Relaxed crystal structures

Tl2Zn3S4 (P-4m2), relaxed in r2SCAN+rVV10:
{"group": "P-4m2", "cell": {"a": 3.763, "c": 14.018}, "sites": [["Zn", "1a", 0, 0, 0], ["Zn", "2f", 0.5, 0.5, 0.1933], ["S", "2g", 0, 0.5, 0.0967], ["S", "2g", 0, 0.5, 0.7046], ["Tl", "2g", 0, 0.5, 0.4015]]}

Tl2Zn3Se2S2 (P-4m2), relaxed in r2SCAN+rVV10:
{"group": "P-4m2", "cell": {"a": 3.857, "c": 14.104}, "sites": [["Zn", "1a", 0, 0, 0], ["Zn", "2f", 0.5, 0.5, 0.1866], ["S", "2g", 0, 0.5, 0.0933], ["Se", "2g", 0, 0.5, 0.7042], ["Tl", "2g", 0, 0.5, 0.4045]]}

Tl2Zn3S4 (P-4m2), relaxed in r2SCAN:
{"group": "P-4m2", "cell": {"a": 3.782, "c": 14.284}, "sites": [["Zn", "1a", 0, 0, 0], ["Zn", "2f", 0.5, 0.5, 0.1901], ["S", "2g", 0, 0.5, 0.0951], ["S", "2g", 0, 0.5, 0.7096], ["Tl", "2g", 0, 0.5, 0.3954]]}

Tl2Zn3Se4 (Amm2), relaxed in r2SCAN+rVV10:
{"group": "Amm2", "cell": {"a": 3.973, "b": 3.949, "c": 29.16}, "sites": [["Zn", "2a", 0, 0, 0], ["Zn", "2b", 0.5, 0, 0.5975], ["Zn", "2b", 0.5, 0, 0.4025], ["Se", "2a", 0, 0, 0.549], ["Se", "2b", 0.5, 0, 0.9515], ["Se", "2b", 0.5, 0, 0.1491], ["Se", "2a", 0, 0, 0.3513], ["Tl", "2a", 0, 0, 0.6987], ["Tl", "2b", 0.5, 0, 0.8016]]}

Zn3In2S4 (P-4m2), relaxed in r2SCAN+rVV10:
{"group": "P-4m2", "cell": {"a": 3.712, "c": 14.087}, "sites": [["Zn", "1a", 0, 0, 0], ["Zn", "2f", 0.5, 0.5, 0.1955], ["S", "2g", 0, 0.5, 0.0978], ["S", "2g", 0, 0.5, 0.7009], ["In", "2g", 0, 0.5, 0.4034]]}

Tl2Zn3Te4 (C222), relaxed in r2SCAN+rVV10:
{"group": "C222", "cell": {"a": 6.029, "b": 14.597, "c": 6.027}, "sites": [["Zn", "2b", 0, 0.5, 0], ["Zn", "2c", 0.5, 0, 0.5], ["Zn", "2d", 0, 0, 0.5], ["Te", "8l", 0.2482, 0.1102, 0.2475], ["Tl", "4k", 0.25, 0.25, 0.7273]]}
